Relaxed crystal structures

LaAl2N3 (Cmc21), relaxed in HSE06:
{"group": "Cmc2_1", "cell": {"a": 10.207, "b": 5.801, "c": 5.317}, "sites": [["La", "4a", 0, 0.293, 0.5], ["Al", "8b", 0.1786, 0.1653, 0.023], ["N", "8b", 0.207, 0.125, 0.3716], ["N", "4a", 0, 0.2617, 0.9923]]}

LiSrAl2N3 (C2/m), relaxed in HSE06:
{"group": "C2/m", "cell": {"a": 5.487, "b": 9.992, "c": 6.197, "beta": 96.32}, "sites": [["Sr", "4g", 0, 0.3167, 0], ["Li", "4i", 0.7018, 0, 0.4054], ["Al", "4i", 0.1221, 0, 0.1869], ["Al", "4h", 0, 0.2444, 0.5], ["N", "8j", 0.2379, 0.1532, 0.346], ["N", "4i", 0.7869, 0, 0.1028]]}

LiBaAl3N4 (P-1), relaxed in HSE06:
{"group": "P-1", "cell": {"a": 5.908, "b": 7.59, "c": 10.093, "alpha": 83, "beta": 76.62, "gamma": 79.43}, "sites": [["Ba", "2i", 0.0012, 0.1353, 0.1282], ["Ba", "2i", 0.0263, 0.3845, 0.3723], ["Li", "2i", 0.5285, 0.6662, 0.8929], ["Li", "2i", 0.7733, 0.8266, 0.3556], ["Al", "2i", 0.5522, 0.9525, 0.1245], ["Al", "2i", 0.5659, 0.2028, 0.3679], ["Al", "2i", 0.5306, 0.4375, 0.6249], ["Al", "2i", 0.8215, 0.5572, 0.1013], ["Al", "2i", 0.8219, 0.0603, 0.602], ["Al", "2i", 0.8297, 0.2893, 0.853], ["N", "2i", 0.603, 0.9227, 0.7179], ["N", "2i", 0.6419, 0.1342, 0.9721], ["N", "2i", 0.6503, 0.4136, 0.2392], ["N", "2i", 0.613, 0.6477, 0.4964], ["N", "2i", 0.1645, 0.4873, 0.0822], ["N", "2i", 0.2064, 0.7148, 0.328], ["N", "2i", 0.1535, 0.9359, 0.5885], ["N", "2i", 0.1719, 0.209, 0.8525]]}

NaBaAl3N4 (P-1), relaxed in HSE06:
{"group": "P-1", "cell": {"a": 5.995, "b": 7.802, "c": 10.303, "alpha": 82.96, "beta": 76.5, "gamma": 79.48}, "sites": [["Ba", "2i", -0.0024, 0.1401, 0.1259], ["Ba", "2i", 0.0331, 0.3881, 0.3714], ["Na", "2i", 0.5121, 0.6599, 0.9015], ["Na", "2i", 0.7516, 0.8429, 0.358], ["Al", "2i", 0.5534, 0.9537, 0.1223], ["Al", "2i", 0.5788, 0.2167, 0.366], ["Al", "2i", 0.5287, 0.434, 0.6231], ["Al", "2i", 0.8321, 0.5595, 0.1022], ["Al", "2i", 0.8185, 0.0567, 0.6028], ["Al", "2i", 0.8363, 0.2768, 0.8525], ["N", "2i", 0.5841, 0.9232, 0.7149], ["N", "2i", 0.6581, 0.1164, 0.9643], ["N", "2i", 0.6703, 0.4247, 0.246], ["N", "2i", 0.6078, 0.6385, 0.5048], ["N", "2i", 0.1639, 0.5117, 0.0714], ["N", "2i", 0.2153, 0.7219, 0.3242], ["N", "2i", 0.1416, 0.9151, 0.5866], ["N", "2i", 0.1729, 0.2061, 0.8633]]}

BaCuAl3N4 (P-1), relaxed in HSE06:
{"group": "P-1", "cell": {"a": 5.962, "b": 7.607, "c": 10.068, "alpha": 83.91, "beta": 77.04, "gamma": 79.89}, "sites": [["Ba", "2i", -0.0015, 0.1356, 0.1286], ["Ba", "2i", 0.0285, 0.3839, 0.3716], ["Cu", "2i", 0.5368, 0.6585, 0.9105], ["Cu", "2i", 0.7568, 0.8257, 0.3619], ["Al", "2i", 0.5504, 0.9528, 0.126], ["Al", "2i", 0.5654, 0.2011, 0.3655], ["Al", "2i", 0.5272, 0.4376, 0.6264], ["Al", "2i", 0.817, 0.5567, 0.1007], ["Al", "2i", 0.8215, 0.0623, 0.602], ["Al", "2i", 0.8333, 0.2872, 0.851], ["N", "2i", 0.6082, 0.9251, 0.7162], ["N", "2i", 0.6479, 0.1311, 0.9717], ["N", "2i", 0.6538, 0.4113, 0.2383], ["N", "2i", 0.6093, 0.6454, 0.5006], ["N", "2i", 0.1532, 0.4902, 0.0859], ["N", "2i", 0.2175, 0.7128, 0.326], ["N", "2i", 0.1519, 0.9334, 0.5898], ["N", "2i", 0.1733, 0.2075, 0.8542]]}

LiBa2Mg2Al5N8 (P-1), relaxed in HSE06:
{"group": "P-1", "cell": {"a": 5.989, "b": 7.683, "c": 10.181, "alpha": 82.74, "beta": 75.89, "gamma": 79.76}, "sites": [["Ba", "2i", -0.0183, 0.1252, 0.1385], ["Ba", "2i", 0.0039, 0.3762, 0.3834], ["Mg", "2i", 0.5448, 0.6829, 0.8777], ["Li", "2i", 0.7965, 0.807, 0.355], ["Al", "2i", 0.5481, 0.9421, 0.1238], ["Mg", "2i", 0.5366, 0.1815, 0.3881], ["Al", "2i", 0.5316, 0.4452, 0.6244], ["Al", "2i", 0.8247, 0.559, 0.1016], ["Al", "2i", 0.8309, 0.0586, 0.6052], ["Al", "2i", 0.8305, 0.2906, 0.852], ["N", "2i", 0.6311, 0.9184, 0.7369], ["N", "2i", 0.6361, 0.1418, 0.9761], ["N", "2i", 0.6428, 0.4201, 0.2305], ["N", "2i", 0.6397, 0.6291, 0.4853], ["N", "2i", 0.1634, 0.4855, 0.0831], ["N", "2i", 0.2093, 0.7133, 0.326], ["N", "2i", 0.157, 0.9561, 0.581], ["N", "2i", 0.1673, 0.2077, 0.8585]]}

KMgAl3N4 (P-1), relaxed in HSE06:
{"group": "P-1", "cell": {"a": 5.893, "b": 7.567, "c": 10.059, "alpha": 83.06, "beta": 76.6, "gamma": 79.31}, "sites": [["K", "2i", 0.0072, 0.1336, 0.1277], ["K", "2i", 0.0137, 0.3832, 0.3771], ["Mg", "2i", 0.5395, 0.6793, 0.8822], ["Mg", "2i", 0.7975, 0.8142, 0.3572], ["Al", "2i", 0.5624, 0.9486, 0.1205], ["Al", "2i", 0.5776, 0.2043, 0.3672], ["Al", "2i", 0.549, 0.4402, 0.6221], ["Al", "2i", 0.831, 0.5511, 0.106], ["Al", "2i", 0.8185, 0.0504, 0.6056], ["Al", "2i", 0.8298, 0.2838, 0.8572], ["N", "2i", 0.5905, 0.9198, 0.7228], ["N", "2i", 0.6311, 0.1391, 0.9748], ["N", "2i", 0.6422, 0.4152, 0.2392], ["N", "2i", 0.6039, 0.6521, 0.4934], ["N", "2i", 0.1743, 0.4906, 0.0759], ["N", "2i", 0.1944, 0.7217, 0.3271], ["N", "2i", 0.1558, 0.9443, 0.586], ["N", "2i", 0.1705, 0.2141, 0.8483]]}

NaMgAl3N4 (P-1), relaxed in HSE06:
{"group": "P-1", "cell": {"a": 5.821, "b": 7.484, "c": 9.914, "alpha": 83.72, "beta": 76.82, "gamma": 79.41}, "sites": [["Na", "2i", 0.0121, 0.1281, 0.1202], ["Na", "2i", 0.0079, 0.3774, 0.3784], ["Mg", "2i", 0.5391, 0.6826, 0.8805], ["Mg", "2i", 0.8041, 0.8111, 0.3575], ["Al", "2i", 0.5629, 0.949, 0.1197], ["Al", "2i", 0.5798, 0.2052, 0.3658], ["Al", "2i", 0.5495, 0.442, 0.6214], ["Al", "2i", 0.8345, 0.5486, 0.1065], ["Al", "2i", 0.8197, 0.0482, 0.6065], ["Al", "2i", 0.8311, 0.2835, 0.8576], ["N", "2i", 0.5952, 0.9171, 0.7236], ["N", "2i", 0.6417, 0.134, 0.9745], ["N", "2i", 0.6534, 0.411, 0.24], ["N", "2i", 0.6136, 0.6498, 0.4941], ["N", "2i", 0.1768, 0.4868, 0.0775], ["N", "2i", 0.1931, 0.7186, 0.3289], ["N", "2i", 0.1517, 0.9401, 0.5891], ["N", "2i", 0.1688, 0.212, 0.8514]]}

LiBa2Mg2Al5N8 (P42/m), relaxed in HSE06:
{"group": "P4_2/m", "cell": {"a": 11.549, "c": 6.686}, "sites": [["Ba", "2e", 0, 0, 0.25], ["Ba", "2f", 0.5, 0.5, 0.25], ["Ba", "2c", 0, 0.5, 0], ["Ba", "2d", 0, 0.5, 0.5], ["Li", "4j", 0.2311, 0.8811, 0], ["Al", "4j", 0.0998, 0.2352, 0], ["N", "4j", 0.1956, 0.1023, 0], ["N", "4j", 0.9328, 0.1954, 0], ["Mg", "4j", 0.733, 0.3887, 0], ["Mg", "4j", 0.6162, 0.7355, 0], ["N", "4j", 0.6986, 0.5775, 0], ["N", "4j", 0.4221, 0.6995, 0], ["Al", "8k", 0.722, 0.9252, 0.247], ["Al", "8k", 0.5749, 0.2181, 0.2494], ["N", "8k", 0.6787, 0.09, 0.2596], ["N", "8k", 0.4115, 0.1684, 0.2505]]}
